Relaxed structures: P42/mnm RuIn3(101) on F-43m GaAs(110)

1 cell of RuIn3(101) on 3 of GaAs(110), with [010] along [1-1-2]; the film is strained by −1.3% and −3.1% in the plane and +1.5% along its normal. The learned potential PET-MAD placed the film on the substrate, for up to three pairs of terminations. DFT then relaxed up to 6 Å on each side of the interface, with the rest of the substrate held and the rest of the film rigid, and the same atoms of each slab alone.

The strained slab of P42/mnm RuIn3(101) alone (60 In and 20 Ru atoms), relaxed in r2SCAN+rVV10:
80
Lattice="3.9949 5.6497 0 -7.9899 5.6497 0 0 0 38.4" pbc="T T F"
In -0.272 0.984 6.664
In -4.269 9.314 6.917
In 0.638 7.55 6.951
Ru -1.353 2.988 8.235
Ru -4.611 6.988 8.268
In 1.249 2.954 8.504
In -3.527 4.612 8.482
In -0.608 5.465 8.661
In -6.512 5.33 8.875
In -2.34 7.9 9.323
In 2.42 6.215 9.491
Ru 0.232 7.771 9.758
Ru -4.506 9.497 9.812
In -1.553 3.291 10.92
In -4.821 7.052 10.962
In 1.467 3.939 11.504
In -4.519 3.954 11.484
In -0.245 6.481 12.04
In -3.462 10.368 12.076
Ru -0.496 4.052 13.249
Ru -5.25 5.79 13.248
In 0.525 1.673 13.661
In -2.688 5.59 13.678
In -2.462 2.503 14.065
In -4.46 8.155 14.067
In 1.756 5.072 14.455
In -1.465 8.99 14.466
Ru -0.439 6.613 14.878
Ru -3.674 10.529 14.877
In -0.671 4.159 16.07
In -5.414 5.937 16.063
In -0.386 1.041 16.632
In -2.385 6.687 16.63
In 0.634 7.45 17.19
In -4.104 9.221 17.184
Ru -1.103 2.858 18.374
Ru -4.339 6.769 18.376
In 1.458 2.658 18.804
In -3.319 4.391 18.787
In -6.305 5.221 19.191
In -0.314 5.223 19.193
In 2.681 6.058 19.592
In -2.087 7.79 19.581
Ru 0.473 7.597 20.003
Ru -4.282 9.33 20.004
In -1.267 3.005 21.189
In -4.514 6.876 21.196
In -4.23 3.758 21.759
In 1.762 3.755 21.757
In 0.042 6.289 22.31
In -3.21 10.167 22.317
Ru -0.193 3.837 23.502
Ru -4.946 5.575 23.5
In 0.828 1.459 23.914
In -2.385 5.375 23.931
In -2.159 2.289 24.318
In -4.157 7.941 24.32
In 2.059 4.858 24.707
In -1.162 8.776 24.718
Ru -0.136 6.398 25.131
Ru -3.37 10.315 25.13
In -0.367 3.944 26.322
In -5.111 5.723 26.316
In -0.091 0.821 26.872
In -2.084 6.469 26.904
In 0.917 7.228 27.396
In -3.737 9.075 27.446
Ru -0.852 2.682 28.538
Ru -4.082 6.584 28.571
In 1.708 2.458 28.888
In -3.137 4.21 29.066
In -0.141 5.043 29.534
In -6.003 5.074 29.803
In 2.994 5.936 29.874
In -1.809 7.675 29.9
Ru 0.787 7.406 30.054
Ru -4.105 9.158 30.137
In -4.342 6.883 31.494
In -1.322 2.896 31.551
In 1.648 3.747 31.735

The interface (36 As, 36 Ga, 60 In and 20 Ru atoms), relaxed in r2SCAN+rVV10:
152
Lattice="3.9949 5.6497 0 -7.9899 5.6497 0 0 0 64" pbc="T T F"
As -0.008 1.229 7.383
As -4.003 6.878 7.383
As -0.008 6.878 7.383
Ga -2.005 2.421 8.052
Ga -6 8.071 8.052
Ga -2.005 8.071 8.052
Ga -0.001 0.015 9.536
Ga -3.996 5.665 9.536
Ga -0.001 5.665 9.536
As -5.995 4.246 9.636
As -2 4.246 9.636
As 1.995 4.246 9.636
As -0.001 1.387 11.602
Ga -1.998 2.811 11.634
As -3.996 7.037 11.602
As -0.001 7.037 11.602
Ga -5.993 8.46 11.634
Ga -1.998 8.46 11.634
Ga 0 0 13.615
As -5.992 4.237 13.615
As -1.998 4.237 13.615
As 1.998 4.237 13.615
Ga -3.995 5.65 13.615
Ga 0 5.65 13.615
As 0 1.412 15.613
Ga -1.998 2.825 15.613
Ga 1.997 2.825 15.613
As -3.995 7.062 15.613
As 0 7.062 15.613
Ga -1.998 8.475 15.613
Ga 0 0 17.61
As -5.992 4.237 17.61
As -1.998 4.237 17.61
As 1.998 4.237 17.61
Ga -3.995 5.65 17.61
Ga 0 5.65 17.61
As 0 1.412 19.608
Ga -1.998 2.825 19.608
Ga 1.997 2.825 19.608
As -3.995 7.062 19.608
As 0 7.062 19.608
Ga -1.998 8.475 19.608
Ga 0 0 21.605
As -5.992 4.237 21.605
As -1.998 4.237 21.605
As 1.998 4.237 21.605
Ga -3.995 5.65 21.605
Ga 0 5.65 21.605
As 0 1.412 23.603
Ga -1.998 2.825 23.603
Ga 1.997 2.825 23.603
As -3.995 7.062 23.603
As 0 7.062 23.603
Ga -1.998 8.475 23.603
As -2.098 4.225 25.595
As 1.973 4.256 25.621
Ga -0.059 5.608 25.624
Ga 3.975 5.659 25.592
As -2.016 9.893 25.569
Ga -4.053 5.699 25.655
As -0.076 1.541 27.492
Ga -2.226 2.698 27.494
Ga -2.036 8.367 27.463
Ga 1.945 2.929 27.69
As -0.138 6.822 27.753
As -4.087 7.055 27.762
Ga -0.046 0.152 29.438
As -6.004 4.264 29.379
As -2.191 3.922 29.586
Ga -0.212 5.331 29.949
As 2.117 4.25 29.954
In -3.706 8.196 30.383
Ga -3.981 5.287 30.573
In -2.665 1.946 31.314
In -6.63 6.328 31.534
Ru 0.803 5.173 32.213
Ru -4.062 6.834 32.519
In -1.422 6.639 32.754
In 1.943 2.965 33.136
In -1.126 3.61 33.191
In -3.128 9.21 33.34
In -4.191 4.383 33.556
In 3.008 6.076 33.656
Ru 0.864 7.676 34.025
Ru -6.388 5.934 34.169
In 0.54 5.284 35.253
In -4.156 6.934 35.316
In -1.146 7.812 35.758
In 0.85 2.107 35.866
In -2.096 2.907 36.347
In -2.838 10.301 36.42
Ru 0.132 3.955 37.563
Ru -3.091 7.857 37.561
In -2.048 5.509 37.992
In -5.275 9.435 37.974
In -5.058 6.324 38.38
In 0.937 6.324 38.379
In -0.079 1.492 38.768
In -0.852 8.872 38.779
Ru -2.263 3.047 39.191
Ru -3.039 10.441 39.19
In -0.026 4.084 40.383
In -3.284 7.963 40.377
In -2.982 4.857 40.944
In 3.008 4.855 40.946
In -5.944 5.634 41.497
In 1.3 7.407 41.504
Ru 1.056 4.925 42.688
Ru -3.711 6.672 42.689
In -1.128 6.503 43.101
In -5.892 8.227 43.118
In -0.911 3.392 43.507
In -2.906 9.042 43.505
In -3.923 4.209 43.895
In 3.295 5.94 43.906
Ru -6.106 5.765 44.318
Ru 1.108 7.509 44.317
In 0.862 5.031 45.503
In -3.87 6.801 45.509
In 1.165 1.925 46.07
In -0.835 7.573 46.072
In -1.797 2.702 46.624
In -2.543 10.124 46.63
Ru 0.436 3.74 47.816
Ru -2.788 7.643 47.814
In -1.745 5.295 48.244
In -4.971 9.221 48.227
In -4.755 6.11 48.633
In 1.24 6.11 48.631
In 0.224 1.277 49.021
In -0.549 8.658 49.032
Ru -1.96 2.833 49.444
Ru -2.735 10.227 49.443
In 0.277 3.869 50.636
In -2.981 7.749 50.629
In -2.655 4.631 51.233
In -4.694 10.297 51.192
In -5.648 5.43 51.711
In 1.648 7.237 51.715
Ru 1.32 4.75 52.898
Ru -3.458 6.456 52.908
In -5.692 8.016 53.309
In -0.875 6.274 53.467
In -2.593 8.835 53.523
In -0.548 3.281 54.146
In -3.61 3.974 54.229
In 3.473 5.576 54.309
Ru 1.459 7.26 54.277
Ru -5.845 5.504 54.583
In -3.795 6.878 55.669
In 1.097 1.778 56.34
In -2.435 9.371 56.451

The strained slab of P42/mnm RuIn3(101) alone (60 In and 20 Ru atoms), relaxed in r2SCAN+rVV10:
80
Lattice="3.9949 5.6497 0 -7.9899 5.6497 0 0 0 40.32" pbc="T T F"
In 1.503 5.061 7.216
In -3.938 9.109 7.276
In -6.21 5.815 7.926
In -1.84 7.07 9.048
Ru -4.414 7.297 9.184
In 1.314 3.064 9.535
Ru 0.302 5.623 9.462
In -1.711 3.898 9.633
In 2.759 6.513 10.116
In -4.468 4.722 10.215
In -3.582 9.534 10.232
Ru 0.453 7.825 10.645
Ru -6.738 6.248 10.781
In -4.511 7.239 11.97
In 0.182 5.496 12.06
In -1.482 8.089 12.427
In 0.526 2.369 12.539
In -2.44 3.183 12.988
In -3.157 10.604 13.107
Ru -0.198 4.2 14.257
Ru -3.421 8.103 14.256
In 2.385 4.031 14.669
In -2.379 5.755 14.686
In -5.388 6.57 15.075
In 0.606 6.57 15.073
In -0.41 1.737 15.463
In -1.182 9.118 15.474
Ru -2.594 3.293 15.886
Ru -3.369 10.687 15.885
In -0.357 4.329 17.077
In -3.615 8.209 17.071
In -3.312 5.103 17.638
In 2.677 5.101 17.64
In -6.274 5.879 18.192
In 0.97 7.652 18.198
Ru 0.725 5.171 19.382
Ru -4.042 6.918 19.384
In 1.768 2.822 19.812
In -1.459 6.748 19.795
In -1.242 3.638 20.201
In -3.237 9.288 20.199
In -4.253 4.455 20.589
In 2.964 6.186 20.6
Ru -6.437 6.011 21.012
Ru 0.777 7.755 21.011
In 0.532 5.277 22.197
In -4.2 7.047 22.204
In 0.834 2.171 22.765
In -1.166 7.818 22.767
In -2.128 2.947 23.318
In -2.874 10.37 23.325
Ru 0.105 3.986 24.51
Ru -3.118 7.888 24.508
In 2.688 3.816 24.922
In -2.076 5.54 24.939
In -5.085 6.356 25.328
In 0.909 6.356 25.326
In -0.107 1.523 25.715
In -0.879 8.903 25.726
Ru -2.29 3.079 26.139
Ru -3.066 10.472 26.137
In -0.054 4.115 27.33
In -3.312 7.994 27.324
In -2.986 4.876 27.928
In 2.965 4.892 27.886
In -5.978 5.675 28.405
In 1.318 7.483 28.409
Ru 0.989 4.995 29.592
Ru -3.788 6.701 29.602
In -6.022 8.262 30.003
In -1.205 6.52 30.162
In -2.924 9.081 30.217
In -0.879 3.527 30.841
In -3.94 4.22 30.924
In 3.143 5.821 31.003
Ru 1.128 7.505 30.972
Ru -6.175 5.75 31.277
In -4.126 7.124 32.363
In 0.766 2.024 33.035
In -2.765 9.616 33.145

The interface (36 As, 36 Ga, 60 In and 20 Ru atoms), relaxed in r2SCAN+rVV10:
152
Lattice="3.9949 5.6497 0 -7.9899 5.6497 0 0 0 64" pbc="T T F"
As -0.008 1.229 7.702
As -4.003 6.878 7.702
As -0.008 6.878 7.702
Ga -2.005 2.421 8.371
Ga -6 8.071 8.371
Ga -2.005 8.071 8.371
Ga -0.001 0.015 9.856
Ga -3.996 5.665 9.856
Ga -0.001 5.665 9.856
As -5.995 4.246 9.956
As -2 4.246 9.956
As 1.995 4.246 9.956
As -0.001 1.387 11.921
As -3.996 7.037 11.921
As -0.001 7.037 11.921
Ga -1.998 2.811 11.953
Ga -5.993 8.46 11.953
Ga -1.998 8.46 11.953
Ga 0 0 13.935
As -5.992 4.237 13.935
As -1.998 4.237 13.935
As 1.998 4.237 13.935
Ga -3.995 5.65 13.935
Ga 0 5.65 13.935
As 0 1.412 15.932
Ga -1.998 2.825 15.932
Ga 1.997 2.825 15.932
As -3.995 7.062 15.932
As 0 7.062 15.932
Ga -1.998 8.475 15.932
Ga 0 0 17.93
As -5.992 4.237 17.93
As -1.998 4.237 17.93
As 1.998 4.237 17.93
Ga -3.995 5.65 17.93
Ga 0 5.65 17.93
As 0 1.412 19.927
Ga -1.998 2.825 19.927
Ga 1.997 2.825 19.927
As -3.995 7.062 19.927
As 0 7.062 19.927
Ga -1.998 8.475 19.927
Ga 0 0 21.925
As -5.992 4.237 21.925
As -1.998 4.237 21.925
As 1.998 4.237 21.925
Ga -3.995 5.65 21.925
Ga 0 5.65 21.925
As 0 1.412 23.922
Ga -1.998 2.825 23.922
Ga 1.997 2.825 23.922
As -3.995 7.062 23.922
As 0 7.062 23.922
Ga -1.998 8.475 23.922
As -1.997 4.285 25.889
Ga -4.008 5.654 25.928
Ga 0.025 5.668 25.931
As -2 9.875 25.894
Ga -4.015 11.26 25.87
As 1.986 4.187 25.985
As -0.081 1.429 27.797
Ga -2.004 2.917 27.886
Ga -2.008 8.438 27.87
As -3.98 6.985 27.997
As 0.044 7.07 27.955
Ga -5.99 8.414 28.046
As -6.019 4.574 29.588
Ga 3.613 5.576 29.662
Ga 0.347 5.501 29.898
As -1.692 4.163 29.992
Ga -3.644 5.644 30.152
As 2.343 3.483 30.439
In -2.91 8.114 31.187
In 0.623 7.968 31.391
Ru 2.031 5.721 31.701
Ru -5.117 4.34 31.857
In -7.312 6.233 32.043
In -0.021 4.854 33.032
In -4.739 6.63 33.155
In -5.054 9.691 33.505
In -3.08 4.266 33.585
In -1.435 1.648 33.999
In -2.057 9.057 34.17
Ru -1.104 4.084 35.279
Ru -4.3 8.007 35.347
In 1.056 2.481 35.633
In -2.115 6.451 35.754
In 0.905 5.597 36.112
In -5.091 5.634 36.211
In -3.328 3.027 36.506
In -4.089 10.46 36.499
Ru -1.148 1.522 36.92
Ru -1.909 8.905 36.919
In -0.917 3.976 38.111
In -4.163 7.847 38.105
In 0.798 1.447 38.672
In -1.201 7.094 38.674
In -5.473 4.563 39.226
In 1.774 6.334 39.232
Ru -0.484 5.277 40.416
Ru -5.238 7.015 40.418
In 1.731 3.744 40.829
In -3.046 5.477 40.846
In -1.274 2.911 41.235
In -3.272 8.563 41.233
In -7.49 5.994 41.623
In -0.274 7.726 41.634
Ru -5.295 4.454 42.046
Ru 1.935 6.187 42.045
In -0.32 5.13 43.231
In -5.063 6.908 43.238
In -3.349 4.379 43.799
In 2.643 4.376 43.8
In -1.63 1.846 44.352
In -2.373 9.266 44.359
Ru -1.395 4.297 45.544
Ru -4.631 8.209 45.542
In 0.798 2.759 45.973
In -2.415 6.676 45.956
In -5.42 5.843 46.362
In 0.572 5.845 46.359
In -3.646 3.276 46.749
In -4.42 10.658 46.76
Ru -1.451 1.736 47.172
Ru -2.212 9.119 47.171
In -1.22 4.19 48.364
In -4.466 8.062 48.358
In 0.495 1.662 48.925
In -1.504 7.308 48.927
In -5.776 4.778 49.478
In 1.471 6.549 49.485
Ru -0.787 5.491 50.669
Ru -5.541 7.229 50.67
In 1.412 3.94 51.097
In -3.348 5.654 51.124
In -3.572 8.763 51.45
In -1.583 3.138 51.483
In 0.21 0.536 51.864
In -0.567 7.916 51.892
Ru -5.594 4.634 52.251
Ru 1.645 6.387 52.281
In -5.325 7.114 53.41
In -0.563 5.337 53.541
In -3.805 4.41 54.193
In 2.419 4.71 54.161
In -1.782 2.095 54.483
In -2.747 9.425 54.539
Ru -1.667 4.376 55.62
Ru -4.877 8.305 55.648
In -2.738 6.712 56.054
In 0.645 3.396 56.278
In -5.982 6.029 56.323

The strained slab of P42/mnm RuIn3(101) alone (60 In and 20 Ru atoms), relaxed in r2SCAN+rVV10:
80
Lattice="3.9949 5.6497 0 -7.9899 5.6497 0 0 0 38.4" pbc="T T F"
In -2.825 8.092 6.641
In 0.411 7.782 6.753
In -7.283 5.768 7.131
Ru -5.08 4.238 7.327
Ru 2.114 5.921 7.344
In 0.01 4.946 8.449
In -4.659 6.608 8.41
In -5.111 9.576 8.818
In -2.956 4.221 8.877
In -1.315 1.624 9.475
In -2.064 9.045 9.588
Ru -1.079 4.058 10.691
Ru -4.314 7.958 10.724
In 1.096 2.512 11.138
In -2.133 6.416 11.149
In 0.899 5.591 11.543
In -5.111 5.599 11.554
In -3.317 3.027 11.89
In -4.103 10.412 11.873
Ru -1.139 1.487 12.326
Ru -1.899 8.87 12.325
In -0.907 3.942 13.518
In -4.153 7.813 13.511
In 0.807 1.413 14.078
In -1.191 7.059 14.08
In -5.463 4.529 14.632
In 1.784 6.3 14.638
Ru -0.475 5.242 15.822
Ru -5.228 6.98 15.824
In 1.741 3.709 16.235
In -3.036 5.442 16.252
In -1.264 2.877 16.641
In -3.262 8.529 16.639
In -7.48 5.96 17.029
In -0.264 7.691 17.04
Ru -5.285 4.42 17.452
Ru 1.944 6.153 17.451
In -0.31 5.095 18.637
In -5.053 6.874 18.644
In -3.339 4.345 19.205
In 2.652 4.342 19.207
In -1.62 1.812 19.758
In -2.363 9.232 19.765
Ru -4.621 8.174 20.948
Ru -1.385 4.263 20.95
In 0.808 2.725 21.379
In -2.405 6.641 21.362
In -5.41 5.809 21.768
In 0.581 5.811 21.766
In -3.636 3.242 22.155
In -4.41 10.623 22.166
Ru -1.442 1.702 22.579
Ru -2.202 9.085 22.578
In -1.21 4.156 23.77
In -4.457 8.027 23.764
In 0.504 1.627 24.331
In -1.494 7.274 24.333
In -5.766 4.744 24.884
In 1.48 6.515 24.891
Ru -0.778 5.457 26.075
Ru -5.531 7.195 26.076
In 1.421 3.906 26.503
In -3.338 5.62 26.53
In -1.573 3.103 26.889
In -3.563 8.729 26.856
In 0.219 0.502 27.27
In -0.557 7.882 27.299
Ru -5.584 4.6 27.657
Ru 1.654 6.353 27.687
In -5.315 7.079 28.816
In -0.553 5.302 28.947
In -3.795 4.376 29.599
In 2.429 4.676 29.567
In -1.772 2.061 29.889
In -2.737 9.391 29.945
Ru -1.657 4.342 31.026
Ru -4.868 8.271 31.054
In -2.728 6.678 31.46
In 0.654 3.362 31.684
In -5.972 5.995 31.73
